Relaxed surfaces of Ir2SbSn2 (P63/mmc)

Miller indices refer to the conventional cell with roughly a = 4.3 Å, c = 13.0 Å. A slab's termination, or an adsorbate's site, needn't be the most stable one. Unless it was free, the lattice is the bulk crystal's, which may come from another functional.

A (0001) slab with H added as an adsorbate (HIr12Sb6Sn12), relaxed in r2SCAN with the first 15 atoms held:
31
Lattice="0 7.3789 0 -6.3903 3.6894 0 0 0 25.7115" pbc="T T F"
Sn -4.26 2.46 5.979
Sn 0 2.46 5.979
Sn -2.13 6.149 5.979
Ir -2.13 1.23 6.931
Ir -4.26 4.919 6.931
Ir 0 4.919 6.931
Sb 0 0 8.308
Sb -2.13 3.689 8.308
Sb -4.26 7.379 8.308
Ir -2.13 1.23 9.673
Ir -4.26 4.919 9.673
Ir 0 4.919 9.673
Sn -4.26 2.46 10.712
Sn 0 2.46 10.712
Sn -2.13 6.149 10.712
Sn -2.129 1.229 12.488
Sn -4.26 4.92 12.488
Sn -0.001 4.919 12.488
Ir 0 2.46 13.527
Ir -2.13 6.149 13.527
Ir -4.26 2.46 13.567
Sb -6.366 3.675 14.854
Sb -2.154 3.675 14.854
Sb -4.26 7.407 14.854
Ir 0 2.46 16.265
Ir -2.13 6.149 16.265
Ir -4.26 2.46 16.458
Sn -2.056 1.187 17.218
Sn -0.075 4.876 17.218
Sn -4.26 5.005 17.218
H -4.26 2.46 18.059

A (0001) slab with S added as an adsorbate (Ir12SSb6Sn12), relaxed in r2SCAN with the first 15 atoms held:
31
Lattice="0 7.3789 0 -6.3903 3.6894 0 0 0 25.7115" pbc="T T F"
Sn -4.26 2.46 5.979
Sn 0 2.46 5.979
Sn -2.13 6.149 5.979
Ir -2.13 1.23 6.931
Ir -4.26 4.919 6.931
Ir 0 4.919 6.931
Sb 0 0 8.308
Sb -2.13 3.689 8.308
Sb -4.26 7.379 8.308
Ir -2.13 1.23 9.673
Ir -4.26 4.919 9.673
Ir 0 4.919 9.673
Sn -4.26 2.46 10.712
Sn 0 2.46 10.712
Sn -2.13 6.149 10.712
Sn -4.259 4.923 12.493
Sn -6.386 8.607 12.493
Sn -2.137 8.605 12.505
Ir -4.262 2.464 13.538
Ir -2.127 6.145 13.538
Ir -6.387 6.151 13.542
Sb -0.018 0.01 14.886
Sb -2.13 3.669 14.886
Sb -4.291 7.361 14.937
Ir -0.156 2.37 16.261
Ir -4.302 2.485 16.266
Ir -2.129 6.101 16.266
Sn -2.288 8.518 17.252
Sn -4.191 4.906 17.365
Sn -6.367 8.676 17.365
S -5.949 6.404 18.553

A (0001) slab with S added as an adsorbate (Ir12SSb6Sn12), relaxed in r2SCAN with the first 15 atoms held:
31
Lattice="0 7.3789 0 -6.3903 3.6894 0 0 0 25.7115" pbc="T T F"
Sn -4.26 2.46 5.979
Sn 0 2.46 5.979
Sn -2.13 6.149 5.979
Ir -2.13 1.23 6.931
Ir -4.26 4.919 6.931
Ir 0 4.919 6.931
Sb 0 0 8.308
Sb -2.13 3.689 8.308
Sb -4.26 7.379 8.308
Ir -2.13 1.23 9.673
Ir -4.26 4.919 9.673
Ir 0 4.919 9.673
Sn -4.26 2.46 10.712
Sn 0 2.46 10.712
Sn -2.13 6.149 10.712
Sn -4.258 4.918 12.476
Sn -6.384 8.614 12.512
Sn -2.131 8.6 12.512
Ir -4.258 2.476 13.541
Ir -6.366 6.135 13.53
Ir -2.144 6.139 13.541
Sb -6.388 3.72 14.936
Sb -2.127 3.688 14.853
Sb -4.285 7.362 14.936
Ir -0.156 2.55 16.247
Ir -2.123 6.149 16.266
Ir -4.257 9.832 16.266
Sn -2.21 8.557 17.307
Sn -6.385 8.704 17.307
Sn -4.113 4.834 17.39
S -5.974 5.909 18.568

A (0001) slab with S added as an adsorbate (Ir12SSb6Sn12), relaxed in r2SCAN with the first 15 atoms held:
31
Lattice="0 7.3789 0 -6.3903 3.6894 0 0 0 25.7115" pbc="T T F"
Sn -4.26 2.46 5.979
Sn 0 2.46 5.979
Sn -2.13 6.149 5.979
Ir -2.13 1.23 6.931
Ir -4.26 4.919 6.931
Ir 0 4.919 6.931
Sb 0 0 8.308
Sb -2.13 3.689 8.308
Sb -4.26 7.379 8.308
Ir -2.13 1.23 9.673
Ir -4.26 4.919 9.673
Ir 0 4.919 9.673
Sn -4.26 2.46 10.712
Sn 0 2.46 10.712
Sn -2.13 6.149 10.712
Sn -4.252 4.915 12.504
Sn 0 4.928 12.504
Sn -2.138 8.604 12.504
Ir 0 2.46 13.491
Ir -4.26 2.46 13.556
Ir -2.13 6.149 13.556
Sb -2.133 3.691 14.943
Sb -4.258 7.38 14.943
Sb 0 7.376 14.943
Ir 0 2.46 16.144
Ir -4.26 2.46 16.302
Ir -2.13 6.149 16.302
Sn -4.219 4.896 17.387
Sn 0 4.967 17.387
Sn -2.171 8.585 17.387
S 0 2.46 18.546
